Relaxed structures: In0.375Ga0.625P/GaAs0.75P0.25 on GaAs(001)

Each layer is strained to the substrate's lattice, and an alloy is one quasirandom cell.

A superlattice of the two layers (As18Ga39In9P30), relaxed in r2SCAN:
96
Lattice="7.9917 0 0 0 7.9917 0 0 0 33.3152" pbc="T T T"
Ga 3.994 4.078 0.629
Ga 4.005 7.892 0.634
Ga 0.002 4.052 0.673
In 7.981 7.95 0.709
P 2.011 4.102 1.961
P 5.981 4.103 1.96
P 2.127 7.876 2.065
P 5.863 7.876 2.084
In 2.054 2.026 3.418
In 5.939 2.032 3.423
Ga 5.954 5.949 3.445
Ga 2.038 5.953 3.439
P 0.001 5.987 4.705
P 3.995 5.881 4.834
P 0.002 1.988 4.853
P 3.995 2.104 5.003
In 0.001 4.024 6.313
Ga 3.995 4.031 6.33
In 0 7.948 6.319
In 3.996 7.951 6.329
P 2.103 4.012 7.745
P 5.889 4.012 7.746
P 1.997 7.988 7.864
P 5.994 7.988 7.864
Ga 2.035 2.04 9.112
Ga 5.956 2.039 9.114
Ga 2.034 5.963 9.098
Ga 5.958 5.965 9.1
P 0.001 5.887 10.326
P 0.001 2.118 10.38
P 3.994 5.993 10.45
P 3.995 2.003 10.504
Ga 0 4.039 11.768
Ga 3.996 4.032 11.796
In 0.006 7.969 11.751
Ga 3.993 7.957 11.804
P 1.991 4.088 13.097
P 6.001 4.089 13.097
P 2.084 7.901 13.193
P 5.91 7.901 13.173
Ga 2.013 5.963 14.549
Ga 5.98 5.976 14.537
In 2.006 2.03 14.571
In 5.986 2.018 14.558
P 4.002 5.963 15.899
P 7.986 5.982 15.874
P 4.002 2.019 16.088
P 7.986 2.008 16.08
Ga 4.036 4.036 17.32
Ga 7.951 4.049 17.308
Ga 0.001 7.938 17.265
Ga 3.995 7.947 17.254
As 2 4.032 18.691
P 5.991 4.033 18.67
As 2.006 7.954 18.68
As 5.987 7.954 18.66
Ga 5.992 2.042 19.979
Ga 1.999 1.998 20.051
Ga 5.951 5.95 20.068
Ga 2.047 5.992 20.137
As 4.021 2.004 21.43
As 7.965 2.003 21.429
P 4.023 5.985 21.464
As 7.97 5.988 21.458
Ga 7.936 0.002 22.843
Ga 4.044 4.033 22.822
Ga 4.052 7.952 22.809
Ga 7.941 3.993 22.852
As 2.002 4 24.196
P 5.987 4 24.197
As 2.003 7.987 24.191
P 5.988 7.987 24.191
Ga 5.991 1.994 25.507
Ga 5.996 5.997 25.518
Ga 2.002 2.001 25.594
Ga 1.995 5.99 25.608
As 4.023 1.997 26.954
As 7.966 2.002 26.97
As 4.022 5.994 26.968
As 7.964 5.989 26.981
Ga 4.011 0.009 28.365
Ga 7.977 0 28.383
Ga 4.053 3.987 28.364
Ga 7.934 3.994 28.406
As 2.024 3.989 29.735
As 2.008 0.007 29.772
As 5.985 0.008 29.797
P 5.967 3.988 29.76
Ga 5.934 5.934 31.128
Ga 2.016 2.016 31.179
Ga 5.974 2.059 31.157
Ga 2.061 5.976 31.154
As 7.987 5.911 32.449
As 7.986 2.091 32.549
P 4.003 5.98 32.523
As 4.001 1.996 32.618
